Relaxed structures from a DFT study of the reaction GeH3CH3(g) → GeH2CH3* + H* (dissociative adsorption) at neighbouring atoms of two dimers in one row (bare Si and bare Si) on clean Si(001)-2×1

They can include metastable forms and reference structures, such as a clean host or a free molecule. Learned potentials proposed many of the starting structures, and made any amorphous part.

A slab (CGeH38Si112), relaxed in r2SCAN+rVV10 with the first 64 atoms held:
152
Lattice="15.3748 0 0 0 15.3748 0 0 0 27.5" pbc="T T F"
H 1.922 0.789 6
H 5.766 0.789 6
H 9.609 0.789 6
H 13.453 0.789 6
H 1.922 3.055 6
H 5.766 3.055 6
H 9.609 3.055 6
H 13.453 3.055 6
H 1.922 4.633 6
H 5.766 4.633 6
H 9.609 4.633 6
H 13.453 4.633 6
H 1.922 6.899 6
H 5.766 6.899 6
H 9.609 6.899 6
H 13.453 6.899 6
H 1.922 8.476 6
H 5.766 8.476 6
H 9.609 8.476 6
H 13.453 8.476 6
H 1.922 10.742 6
H 5.766 10.742 6
H 9.609 10.742 6
H 13.453 10.742 6
H 1.922 12.32 6
H 5.766 12.32 6
H 9.609 12.32 6
H 13.453 12.32 6
H 1.922 14.586 6
H 5.766 14.586 6
H 9.609 14.586 6
H 13.453 14.586 6
Si 1.922 1.922 6.968
Si 5.766 1.922 6.968
Si 9.609 1.922 6.968
Si 13.453 1.922 6.968
Si 1.922 5.766 6.968
Si 5.766 5.766 6.968
Si 9.609 5.766 6.968
Si 13.453 5.766 6.968
Si 1.922 9.609 6.968
Si 5.766 9.609 6.968
Si 9.609 9.609 6.968
Si 13.453 9.609 6.968
Si 1.922 13.453 6.968
Si 5.766 13.453 6.968
Si 9.609 13.453 6.968
Si 13.453 13.453 6.968
Si 0 1.922 8.327
Si 3.844 1.922 8.327
Si 7.687 1.922 8.327
Si 11.531 1.922 8.327
Si 0 5.766 8.327
Si 3.844 5.766 8.327
Si 7.687 5.766 8.327
Si 11.531 5.766 8.327
Si 0 9.609 8.327
Si 3.844 9.609 8.327
Si 7.687 9.609 8.327
Si 11.531 9.609 8.327
Si 0 13.453 8.327
Si 3.844 13.453 8.327
Si 7.687 13.453 8.327
Si 11.531 13.453 8.327
Si 3.861 0 9.686
Si 7.627 -0.001 9.684
Si 11.548 0.001 9.685
Si 15.309 0 9.683
Si 3.908 3.844 9.681
Si 7.671 3.844 9.684
Si 11.593 3.844 9.683
Si 15.356 3.844 9.685
Si 3.859 7.687 9.685
Si 7.627 7.688 9.684
Si 11.548 7.686 9.685
Si 15.308 7.688 9.683
Si 3.908 11.531 9.68
Si 7.673 11.531 9.685
Si 11.597 11.531 9.68
Si 15.358 11.531 9.686
Si 1.89 -0.001 10.941
Si 1.953 3.844 10.938
Si 9.638 3.845 10.941
Si 1.889 7.688 10.94
Si 9.583 7.687 10.943
Si 1.954 11.531 10.938
Si 9.644 11.532 10.938
Si 9.583 15.372 10.945
Si 13.422 -0.001 11.145
Si 5.794 3.844 11.14
Si 13.479 3.845 11.143
Si 5.737 7.687 11.139
Si 13.422 7.689 11.145
Si 5.793 11.532 11.138
Si 13.481 11.531 11.142
Si 5.738 15.373 11.141
Si 1.92 1.923 12.265
Si 9.608 1.924 12.266
Si 1.92 5.765 12.267
Si 9.606 5.764 12.271
Si 1.92 9.611 12.267
Si 9.614 9.609 12.26
Si 1.921 13.451 12.268
Si 9.611 13.452 12.266
Si 5.763 1.922 12.547
Si 5.765 5.766 12.548
Si 5.766 9.61 12.544
Si 5.769 13.45 12.549
Si 13.449 1.923 12.552
Si 13.448 5.766 12.553
Si 13.441 9.612 12.554
Si 13.442 13.45 12.553
Si 0.105 1.816 13.802
Si 7.79 1.82 13.799
Si 3.736 2.03 13.8
Si 11.42 2.032 13.804
Si 3.737 5.657 13.8
Si 11.418 5.664 13.808
Si 0.104 5.87 13.803
Si 7.789 5.877 13.806
Si 0.101 9.502 13.801
Si 7.809 9.512 13.765
Si 3.739 9.716 13.799
Si 11.414 9.735 13.813
Si 3.741 13.344 13.802
Si 11.417 13.329 13.814
Si 7.81 13.54 13.779
Si 0.102 13.556 13.8
Si 2.852 -0.001 14.531
Si 0.995 3.843 14.537
Si 8.67 3.848 14.54
Si 2.852 7.687 14.532
Si 10.533 7.701 14.525
Si 0.986 11.528 14.54
Si 10.543 15.367 14.52
Si 8.591 11.523 14.702
Si 8.309 7.708 15.24
Si 8.319 15.367 15.228
Si 3.221 3.843 15.263
Si 10.893 3.846 15.262
Si 0.629 7.687 15.258
Si 3.215 11.529 15.261
Si 10.914 11.531 15.317
Si 0.629 15.372 15.255
H 7.799 11.313 16.232
H 6.11 13.03 16.808
Ge 7.085 12.074 17.471
H 8.928 13.714 17.94
H 6.39 10.896 18.137
C 8.507 12.878 18.495
H 9.282 12.142 18.696
H 8.097 13.24 19.438

A slab (CGeH38Si112), relaxed in r2SCAN+rVV10 with the first 64 atoms held:
152
Lattice="15.3748 0 0 0 15.3748 0 0 0 27.5" pbc="T T F"
H 1.922 0.789 6
H 5.766 0.789 6
H 9.609 0.789 6
H 13.453 0.789 6
H 1.922 3.055 6
H 5.766 3.055 6
H 9.609 3.055 6
H 13.453 3.055 6
H 1.922 4.633 6
H 5.766 4.633 6
H 9.609 4.633 6
H 13.453 4.633 6
H 1.922 6.899 6
H 5.766 6.899 6
H 9.609 6.899 6
H 13.453 6.899 6
H 1.922 8.476 6
H 5.766 8.476 6
H 9.609 8.476 6
H 13.453 8.476 6
H 1.922 10.742 6
H 5.766 10.742 6
H 9.609 10.742 6
H 13.453 10.742 6
H 1.922 12.32 6
H 5.766 12.32 6
H 9.609 12.32 6
H 13.453 12.32 6
H 1.922 14.586 6
H 5.766 14.586 6
H 9.609 14.586 6
H 13.453 14.586 6
Si 1.922 1.922 6.968
Si 5.766 1.922 6.968
Si 9.609 1.922 6.968
Si 13.453 1.922 6.968
Si 1.922 5.766 6.968
Si 5.766 5.766 6.968
Si 9.609 5.766 6.968
Si 13.453 5.766 6.968
Si 1.922 9.609 6.968
Si 5.766 9.609 6.968
Si 9.609 9.609 6.968
Si 13.453 9.609 6.968
Si 1.922 13.453 6.968
Si 5.766 13.453 6.968
Si 9.609 13.453 6.968
Si 13.453 13.453 6.968
Si 0 1.922 8.327
Si 3.844 1.922 8.327
Si 7.687 1.922 8.327
Si 11.531 1.922 8.327
Si 0 5.766 8.327
Si 3.844 5.766 8.327
Si 7.687 5.766 8.327
Si 11.531 5.766 8.327
Si 0 9.609 8.327
Si 3.844 9.609 8.327
Si 7.687 9.609 8.327
Si 11.531 9.609 8.327
Si 0 13.453 8.327
Si 3.844 13.453 8.327
Si 7.687 13.453 8.327
Si 11.531 13.453 8.327
Si 3.863 0 9.69
Si 7.625 0 9.683
Si 11.546 0 9.684
Si 15.313 0 9.68
Si 3.904 3.842 9.68
Si 7.672 3.841 9.685
Si 11.587 3.844 9.688
Si 15.35 3.845 9.688
Si 3.86 7.687 9.685
Si 7.637 7.687 9.679
Si 11.56 7.688 9.677
Si 15.311 7.687 9.679
Si 3.904 11.533 9.68
Si 7.673 11.533 9.685
Si 11.585 11.53 9.689
Si 15.348 11.531 9.686
Si 1.891 0.002 10.943
Si 9.578 0 10.942
Si 1.95 3.845 10.938
Si 1.89 7.687 10.94
Si 9.595 7.687 10.931
Si 1.947 11.536 10.933
Si 9.632 3.84 10.955
Si 9.63 11.531 10.958
Si 13.427 0 11.136
Si 5.792 3.832 11.135
Si 13.474 3.854 11.15
Si 5.748 7.686 11.129
Si 13.433 7.688 11.142
Si 5.793 11.541 11.135
Si 13.472 11.521 11.149
Si 5.743 0 11.15
Si 1.924 1.926 12.268
Si 9.611 1.914 12.277
Si 1.92 5.765 12.269
Si 9.677 5.773 12.259
Si 1.914 9.615 12.257
Si 9.672 9.598 12.265
Si 1.923 13.452 12.267
Si 9.61 13.46 12.277
Si 13.456 1.921 12.542
Si 5.752 5.76 12.529
Si 5.753 9.61 12.528
Si 13.456 13.453 12.542
Si 5.774 1.922 12.566
Si 13.431 5.775 12.562
Si 13.431 9.601 12.562
Si 5.774 13.452 12.562
Si 7.804 5.762 13.739
Si 0.104 1.817 13.8
Si 7.805 1.798 13.825
Si 3.736 2.031 13.809
Si 11.437 2.019 13.802
Si 3.737 5.653 13.803
Si 11.411 5.807 13.831
Si 0.097 5.876 13.798
Si 0.098 9.502 13.794
Si 7.799 9.595 13.752
Si 11.41 9.568 13.831
Si 3.729 9.725 13.784
Si 3.738 13.347 13.804
Si 11.436 13.356 13.802
Si 0.105 13.556 13.801
Si 7.802 13.571 13.824
Si 2.844 0.001 14.536
Si 10.553 0 14.549
Si 0.98 3.85 14.539
Si 8.761 3.795 14.537
Si 2.853 7.69 14.517
Si 0.986 11.526 14.536
Si 8.755 11.571 14.532
Si 8.775 7.675 14.709
Si 10.968 3.885 15.189
Si 0.637 7.69 15.25
Si 10.96 11.489 15.187
Si 0.62 0 15.257
Si 3.208 3.845 15.269
Si 11.06 7.687 15.266
Si 3.217 11.529 15.262
Si 8.328 15.372 15.288
H 7.93 7.476 16.248
H 5.249 9.074 16.427
H 5.058 7.408 17.035
C 5.465 8.396 17.252
Ge 7.372 8.271 17.527
H 8.122 9.592 17.519
H 4.993 8.785 18.155
H 7.8 7.354 18.663

A slab (CGeH38Si112), relaxed in r2SCAN+rVV10 with the first 64 atoms held:
152
Lattice="15.3748 0 0 0 15.3748 0 0 0 27.5" pbc="T T F"
H 1.922 0.789 6
H 5.766 0.789 6
H 9.609 0.789 6
H 13.453 0.789 6
H 1.922 3.055 6
H 5.766 3.055 6
H 9.609 3.055 6
H 13.453 3.055 6
H 1.922 4.633 6
H 5.766 4.633 6
H 9.609 4.633 6
H 13.453 4.633 6
H 1.922 6.899 6
H 5.766 6.899 6
H 9.609 6.899 6
H 13.453 6.899 6
H 1.922 8.476 6
H 5.766 8.476 6
H 9.609 8.476 6
H 13.453 8.476 6
H 1.922 10.742 6
H 5.766 10.742 6
H 9.609 10.742 6
H 13.453 10.742 6
H 1.922 12.32 6
H 5.766 12.32 6
H 9.609 12.32 6
H 13.453 12.32 6
H 1.922 14.586 6
H 5.766 14.586 6
H 9.609 14.586 6
H 13.453 14.586 6
Si 1.922 1.922 6.968
Si 5.766 1.922 6.968
Si 9.609 1.922 6.968
Si 13.453 1.922 6.968
Si 1.922 5.766 6.968
Si 5.766 5.766 6.968
Si 9.609 5.766 6.968
Si 13.453 5.766 6.968
Si 1.922 9.609 6.968
Si 5.766 9.609 6.968
Si 9.609 9.609 6.968
Si 13.453 9.609 6.968
Si 1.922 13.453 6.968
Si 5.766 13.453 6.968
Si 9.609 13.453 6.968
Si 13.453 13.453 6.968
Si 0 1.922 8.327
Si 3.844 1.922 8.327
Si 7.687 1.922 8.327
Si 11.531 1.922 8.327
Si 0 5.766 8.327
Si 3.844 5.766 8.327
Si 7.687 5.766 8.327
Si 11.531 5.766 8.327
Si 0 9.609 8.327
Si 3.844 9.609 8.327
Si 7.687 9.609 8.327
Si 11.531 9.609 8.327
Si 0 13.453 8.327
Si 3.844 13.453 8.327
Si 7.687 13.453 8.327
Si 11.531 13.453 8.327
Si 3.873 0.001 9.69
Si 7.635 0 9.689
Si 15.319 -0.001 9.68
Si 3.898 3.842 9.675
Si 7.651 3.845 9.677
Si 11.572 3.846 9.685
Si 15.356 3.843 9.682
Si 3.87 7.686 9.684
Si 7.636 7.689 9.684
Si 11.555 7.692 9.679
Si 15.32 7.69 9.676
Si 3.906 11.534 9.675
Si 7.682 11.523 9.7
Si 11.587 11.526 9.691
Si 15.359 11.533 9.687
Si 11.548 15.373 9.683
Si 1.898 -0.001 10.939
Si 1.948 3.842 10.94
Si 9.609 3.835 10.943
Si 1.898 7.689 10.934
Si 9.599 7.7 10.945
Si 1.955 11.537 10.939
Si 9.651 11.509 10.986
Si 9.594 15.353 10.954
Si 5.773 3.835 11.132
Si 13.469 3.841 11.126
Si 5.747 7.688 11.143
Si 13.434 7.704 11.128
Si 5.784 11.544 11.132
Si 13.48 11.543 11.142
Si 13.43 15.369 11.13
Si 5.749 0.002 11.155
Si 9.547 5.772 12.242
Si 1.922 1.92 12.267
Si 9.544 1.913 12.266
Si 1.917 5.768 12.26
Si 1.921 9.611 12.259
Si 9.594 9.572 12.332
Si 9.585 13.441 12.291
Si 1.923 13.455 12.272
Si 13.467 1.92 12.53
Si 5.753 5.755 12.535
Si 13.485 5.772 12.512
Si 5.748 9.624 12.53
Si 13.469 9.62 12.546
Si 5.778 1.929 12.562
Si 5.781 13.452 12.56
Si 13.444 13.463 12.557
Si 11.445 5.786 13.727
Si 0.107 1.81 13.803
Si 7.8 1.916 13.829
Si 11.429 1.923 13.765
Si 3.741 2.031 13.799
Si 3.731 5.658 13.791
Si 7.776 5.711 13.78
Si 0.112 5.881 13.803
Si 0.117 9.506 13.8
Si 3.731 9.724 13.793
Si 7.755 9.651 13.785
Si 11.474 9.778 13.846
Si 3.746 13.349 13.801
Si 11.413 13.361 13.808
Si 7.807 13.488 13.812
Si 0.103 13.566 13.804
Si 2.858 0.003 14.538
Si 0.984 3.844 14.533
Si 10.387 3.863 14.525
Si 2.856 7.691 14.53
Si 0.991 11.539 14.539
Si 10.432 15.338 14.534
Si 10.63 7.774 14.575
Si 8.289 7.688 14.963
Si 8.417 11.55 15.014
Si 8.228 0.008 15.189
Si 8.194 3.841 15.194
Si 10.844 11.567 15.235
Si 0.631 0 15.266
Si 3.207 3.847 15.254
Si 0.63 7.694 15.267
Si 3.215 11.535 15.258
H 7.796 11.531 16.372
H 5.226 6.864 16.656
H 5.271 8.646 16.675
C 5.604 7.74 17.185
Ge 7.559 7.688 17.227
H 8.046 6.432 17.945
H 8.108 8.92 17.946
H 5.206 7.74 18.2

A slab (CGeH38Si112), relaxed in r2SCAN+rVV10 with the first 64 atoms held:
152
Lattice="15.3748 0 0 0 15.3748 0 0 0 27.5" pbc="T T F"
H 1.922 0.789 6
H 5.766 0.789 6
H 9.609 0.789 6
H 13.453 0.789 6
H 1.922 3.055 6
H 5.766 3.055 6
H 9.609 3.055 6
H 13.453 3.055 6
H 1.922 4.633 6
H 5.766 4.633 6
H 9.609 4.633 6
H 13.453 4.633 6
H 1.922 6.899 6
H 5.766 6.899 6
H 9.609 6.899 6
H 13.453 6.899 6
H 1.922 8.476 6
H 5.766 8.476 6
H 9.609 8.476 6
H 13.453 8.476 6
H 1.922 10.742 6
H 5.766 10.742 6
H 9.609 10.742 6
H 13.453 10.742 6
H 1.922 12.32 6
H 5.766 12.32 6
H 9.609 12.32 6
H 13.453 12.32 6
H 1.922 14.586 6
H 5.766 14.586 6
H 9.609 14.586 6
H 13.453 14.586 6
Si 1.922 1.922 6.968
Si 5.766 1.922 6.968
Si 9.609 1.922 6.968
Si 13.453 1.922 6.968
Si 1.922 5.766 6.968
Si 5.766 5.766 6.968
Si 9.609 5.766 6.968
Si 13.453 5.766 6.968
Si 1.922 9.609 6.968
Si 5.766 9.609 6.968
Si 9.609 9.609 6.968
Si 13.453 9.609 6.968
Si 1.922 13.453 6.968
Si 5.766 13.453 6.968
Si 9.609 13.453 6.968
Si 13.453 13.453 6.968
Si 0 1.922 8.327
Si 3.844 1.922 8.327
Si 7.687 1.922 8.327
Si 11.531 1.922 8.327
Si 0 5.766 8.327
Si 3.844 5.766 8.327
Si 7.687 5.766 8.327
Si 11.531 5.766 8.327
Si 0 9.609 8.327
Si 3.844 9.609 8.327
Si 7.687 9.609 8.327
Si 11.531 9.609 8.327
Si 0 13.453 8.327
Si 3.844 13.453 8.327
Si 7.687 13.453 8.327
Si 11.531 13.453 8.327
Si 3.873 0.001 9.688
Si 7.635 0 9.689
Si 15.324 0 9.676
Si 3.901 3.842 9.678
Si 7.656 3.844 9.681
Si 11.571 3.846 9.689
Si 15.353 3.843 9.687
Si 3.874 7.686 9.686
Si 7.647 7.689 9.693
Si 11.558 7.69 9.68
Si 15.323 7.687 9.675
Si 3.902 11.533 9.676
Si 7.667 11.53 9.686
Si 11.579 11.528 9.687
Si 15.353 11.532 9.687
Si 11.549 15.372 9.682
Si 1.9 0 10.938
Si 1.948 3.841 10.94
Si 1.9 7.686 10.934
Si 1.949 11.533 10.939
Si 9.611 3.852 10.953
Si 9.612 7.7 10.96
Si 9.628 11.519 10.958
Si 9.595 15.365 10.955
Si 5.778 3.838 11.138
Si 13.465 3.846 11.136
Si 5.752 7.681 11.145
Si 13.439 7.69 11.126
Si 5.782 11.537 11.132
Si 13.47 11.53 11.141
Si 13.435 15.373 11.121
Si 5.748 0.006 11.153
Si 1.923 1.92 12.268
Si 9.545 1.922 12.267
Si 1.92 5.766 12.262
Si 9.572 5.777 12.274
Si 1.92 9.608 12.259
Si 9.6 9.611 12.297
Si 9.571 13.44 12.276
Si 1.923 13.454 12.266
Si 13.47 1.916 12.529
Si 5.77 5.754 12.549
Si 13.466 5.771 12.535
Si 5.755 9.614 12.531
Si 13.465 9.603 12.544
Si 13.467 13.462 12.536
Si 5.78 1.928 12.566
Si 5.769 13.453 12.55
Si 0.109 1.809 13.804
Si 7.805 1.924 13.834
Si 11.433 1.919 13.765
Si 3.742 2.03 13.801
Si 3.736 5.656 13.789
Si 7.796 5.716 13.801
Si 11.432 5.809 13.773
Si 0.11 5.878 13.801
Si 0.113 9.495 13.8
Si 7.775 9.606 13.774
Si 11.438 9.608 13.791
Si 3.733 9.716 13.787
Si 3.74 13.349 13.799
Si 11.433 13.416 13.774
Si 7.793 13.502 13.804
Si 0.11 13.563 13.803
Si 2.856 0.003 14.538
Si 0.984 3.845 14.534
Si 10.416 3.861 14.54
Si 2.86 7.685 14.534
Si 0.988 11.529 14.533
Si 10.408 15.358 14.54
Si 10.73 7.699 14.945
Si 10.749 11.521 14.949
Si 8.334 7.675 15.004
Si 8.35 11.542 14.987
Si 8.209 0.01 15.2
Si 8.217 3.835 15.2
Si 0.629 -0.001 15.268
Si 3.207 3.848 15.252
Si 0.633 7.687 15.269
Si 3.213 11.528 15.25
H 7.843 11.531 16.389
H 5.16 6.754 16.58
H 5.128 8.537 16.552
C 5.48 7.659 17.098
Ge 7.434 7.696 17.205
H 7.888 8.963 17.933
H 7.938 6.483 17.987
H 5.047 7.668 18.097

A slab (CGeH38Si112), relaxed in r2SCAN+rVV10 with the first 64 atoms held:
152
Lattice="15.3748 0 0 0 15.3748 0 0 0 27.5" pbc="T T F"
H 1.922 0.789 6
H 5.766 0.789 6
H 9.609 0.789 6
H 13.453 0.789 6
H 1.922 3.055 6
H 5.766 3.055 6
H 9.609 3.055 6
H 13.453 3.055 6
H 1.922 4.633 6
H 5.766 4.633 6
H 9.609 4.633 6
H 13.453 4.633 6
H 1.922 6.899 6
H 5.766 6.899 6
H 9.609 6.899 6
H 13.453 6.899 6
H 1.922 8.476 6
H 5.766 8.476 6
H 9.609 8.476 6
H 13.453 8.476 6
H 1.922 10.742 6
H 5.766 10.742 6
H 9.609 10.742 6
H 13.453 10.742 6
H 1.922 12.32 6
H 5.766 12.32 6
H 9.609 12.32 6
H 13.453 12.32 6
H 1.922 14.586 6
H 5.766 14.586 6
H 9.609 14.586 6
H 13.453 14.586 6
Si 1.922 1.922 6.968
Si 5.766 1.922 6.968
Si 9.609 1.922 6.968
Si 13.453 1.922 6.968
Si 1.922 5.766 6.968
Si 5.766 5.766 6.968
Si 9.609 5.766 6.968
Si 13.453 5.766 6.968
Si 1.922 9.609 6.968
Si 5.766 9.609 6.968
Si 9.609 9.609 6.968
Si 13.453 9.609 6.968
Si 1.922 13.453 6.968
Si 5.766 13.453 6.968
Si 9.609 13.453 6.968
Si 13.453 13.453 6.968
Si 0 1.922 8.327
Si 3.844 1.922 8.327
Si 7.687 1.922 8.327
Si 11.531 1.922 8.327
Si 0 5.766 8.327
Si 3.844 5.766 8.327
Si 7.687 5.766 8.327
Si 11.531 5.766 8.327
Si 0 9.609 8.327
Si 3.844 9.609 8.327
Si 7.687 9.609 8.327
Si 11.531 9.609 8.327
Si 0 13.453 8.327
Si 3.844 13.453 8.327
Si 7.687 13.453 8.327
Si 11.531 13.453 8.327
Si 3.872 0.003 9.686
Si 7.645 -0.002 9.69
Si 11.567 -0.002 9.676
Si 15.329 0.002 9.669
Si 3.893 3.844 9.677
Si 7.649 3.844 9.679
Si 11.564 3.842 9.697
Si 15.34 3.843 9.694
Si 3.881 7.685 9.69
Si 7.66 7.693 9.705
Si 11.571 7.69 9.679
Si 15.334 7.686 9.671
Si 3.888 11.53 9.672
Si 7.648 11.529 9.674
Si 11.571 11.53 9.691
Si 15.341 11.53 9.689
Si 1.9 0.004 10.937
Si 9.615 0.002 10.946
Si 1.942 3.846 10.941
Si 1.907 7.684 10.939
Si 1.939 11.529 10.938
Si 9.6 11.511 10.941
Si 9.595 3.852 10.955
Si 9.636 7.692 10.972
Si 5.754 0.013 11.144
Si 13.453 0.009 11.116
Si 5.771 3.854 11.132
Si 13.457 7.676 11.117
Si 5.768 11.523 11.121
Si 13.453 3.844 11.156
Si 5.76 7.678 11.154
Si 13.458 11.526 11.15
Si 1.919 1.923 12.268
Si 9.604 1.918 12.277
Si 1.924 5.766 12.271
Si 9.592 5.764 12.289
Si 1.924 9.608 12.264
Si 9.602 9.627 12.308
Si 9.608 13.436 12.25
Si 1.915 13.454 12.258
Si 5.761 1.939 12.548
Si 5.757 9.613 12.543
Si 13.47 9.584 12.532
Si 5.733 13.448 12.517
Si 13.468 13.473 12.524
Si 13.449 1.909 12.55
Si 5.786 5.756 12.567
Si 13.446 5.775 12.551
Si 7.758 13.418 13.749
Si 0.103 1.811 13.802
Si 11.42 1.816 13.802
Si 3.736 2.043 13.803
Si 7.78 2.054 13.813
Si 3.746 5.656 13.801
Si 7.82 5.728 13.813
Si 0.102 5.878 13.799
Si 11.421 5.876 13.806
Si 11.472 9.444 13.817
Si 0.11 9.485 13.798
Si 7.78 9.573 13.786
Si 3.735 9.717 13.8
Si 3.725 13.35 13.793
Si 0.104 13.571 13.796
Si 11.442 13.573 13.763
Si 2.857 0.011 14.531
Si 8.678 0.037 14.535
Si 0.977 3.846 14.534
Si 10.538 3.854 14.528
Si 2.86 7.683 14.536
Si 0.964 11.529 14.52
Si 10.731 11.501 14.513
Si 8.439 7.668 15.012
Si 8.401 11.513 14.977
Si 8.32 3.876 15.23
Si 3.185 11.535 15.242
Si 10.899 15.364 15.246
Si 0.635 0.001 15.263
Si 3.2 3.851 15.262
Si 0.635 7.682 15.266
Si 10.867 7.667 15.268
H 7.801 7.684 16.364
H 6.277 9.571 17.233
H 5.43 11.131 17.264
Ge 7.95 11.47 17.32
C 6.263 10.565 17.681
H 7.933 12.905 17.849
H 9.107 10.725 17.989
H 6.124 10.467 18.758

A slab (CGeH38Si112), relaxed in r2SCAN+rVV10 with the first 64 atoms held:
152
Lattice="15.3748 0 0 0 15.3748 0 0 0 27.5" pbc="T T F"
H 1.922 0.789 6
H 5.766 0.789 6
H 9.609 0.789 6
H 13.453 0.789 6
H 1.922 3.055 6
H 5.766 3.055 6
H 9.609 3.055 6
H 13.453 3.055 6
H 1.922 4.633 6
H 5.766 4.633 6
H 9.609 4.633 6
H 13.453 4.633 6
H 1.922 6.899 6
H 5.766 6.899 6
H 9.609 6.899 6
H 13.453 6.899 6
H 1.922 8.476 6
H 5.766 8.476 6
H 9.609 8.476 6
H 13.453 8.476 6
H 1.922 10.742 6
H 5.766 10.742 6
H 9.609 10.742 6
H 13.453 10.742 6
H 1.922 12.32 6
H 5.766 12.32 6
H 9.609 12.32 6
H 13.453 12.32 6
H 1.922 14.586 6
H 5.766 14.586 6
H 9.609 14.586 6
H 13.453 14.586 6
Si 1.922 1.922 6.968
Si 5.766 1.922 6.968
Si 9.609 1.922 6.968
Si 13.453 1.922 6.968
Si 1.922 5.766 6.968
Si 5.766 5.766 6.968
Si 9.609 5.766 6.968
Si 13.453 5.766 6.968
Si 1.922 9.609 6.968
Si 5.766 9.609 6.968
Si 9.609 9.609 6.968
Si 13.453 9.609 6.968
Si 1.922 13.453 6.968
Si 5.766 13.453 6.968
Si 9.609 13.453 6.968
Si 13.453 13.453 6.968
Si 0 1.922 8.327
Si 3.844 1.922 8.327
Si 7.687 1.922 8.327
Si 11.531 1.922 8.327
Si 0 5.766 8.327
Si 3.844 5.766 8.327
Si 7.687 5.766 8.327
Si 11.531 5.766 8.327
Si 0 9.609 8.327
Si 3.844 9.609 8.327
Si 7.687 9.609 8.327
Si 11.531 9.609 8.327
Si 0 13.453 8.327
Si 3.844 13.453 8.327
Si 7.687 13.453 8.327
Si 11.531 13.453 8.327
Si 3.864 0 9.689
Si 7.628 -0.001 9.686
Si 11.543 0.002 9.689
Si 15.31 0.001 9.683
Si 3.899 3.841 9.674
Si 7.665 3.844 9.68
Si 11.589 3.844 9.683
Si 15.356 3.842 9.681
Si 3.861 7.688 9.682
Si 7.631 7.69 9.681
Si 11.552 7.689 9.682
Si 15.312 7.689 9.679
Si 3.91 11.533 9.678
Si 7.682 11.525 9.698
Si 11.591 11.528 9.689
Si 15.362 11.533 9.684
Si 1.891 -0.001 10.941
Si 1.949 3.841 10.937
Si 9.63 3.836 10.941
Si 1.892 7.689 10.936
Si 9.588 7.706 10.941
Si 1.957 11.536 10.938
Si 9.652 11.519 10.977
Si 9.578 15.36 10.955
Si 13.423 0.001 11.141
Si 5.782 3.83 11.125
Si 13.481 3.838 11.135
Si 5.74 7.696 11.133
Si 13.429 7.694 11.137
Si 5.789 11.542 11.136
Si 13.486 11.542 11.137
Si 5.741 15.366 11.148
Si 9.616 5.775 12.239
Si 1.919 1.922 12.266
Si 9.606 1.921 12.276
Si 1.916 5.765 12.259
Si 1.923 9.612 12.26
Si 9.606 9.583 12.317
Si 9.591 13.449 12.29
Si 1.924 13.454 12.273
Si 5.761 1.92 12.548
Si 5.732 5.756 12.511
Si 13.467 5.764 12.53
Si 5.757 9.62 12.537
Si 13.469 9.621 12.54
Si 13.449 1.923 12.552
Si 5.787 13.45 12.567
Si 13.445 13.459 12.553
Si 7.764 5.793 13.729
Si 0.104 1.816 13.804
Si 7.781 1.793 13.815
Si 3.734 2.029 13.8
Si 11.419 2.028 13.805
Si 3.726 5.656 13.793
Si 11.435 5.665 13.763
Si 0.108 5.873 13.801
Si 0.115 9.508 13.797
Si 7.776 9.649 13.783
Si 3.735 9.723 13.793
Si 11.474 9.77 13.835
Si 3.748 13.346 13.802
Si 11.419 13.357 13.806
Si 7.82 13.482 13.814
Si 0.102 13.562 13.803
Si 0.992 3.844 14.536
Si 8.691 3.808 14.531
Si 2.854 7.693 14.527
Si 0.993 11.537 14.539
Si 2.855 15.372 14.535
Si 10.524 15.372 14.532
Si 10.72 7.725 14.551
Si 8.379 7.701 14.965
Si 8.442 11.545 15.019
Si 10.912 3.863 15.245
Si 8.305 15.341 15.231
Si 0.63 0.001 15.259
Si 3.218 3.846 15.262
Si 0.629 7.691 15.258
Si 3.218 11.533 15.26
Si 10.874 11.561 15.267
H 7.805 11.522 16.37
H 5.226 6.962 16.554
H 5.382 8.731 16.69
C 5.65 7.776 17.145
Ge 7.596 7.596 17.208
H 7.985 6.245 17.812
H 8.214 8.714 18.044
H 5.235 7.734 18.152
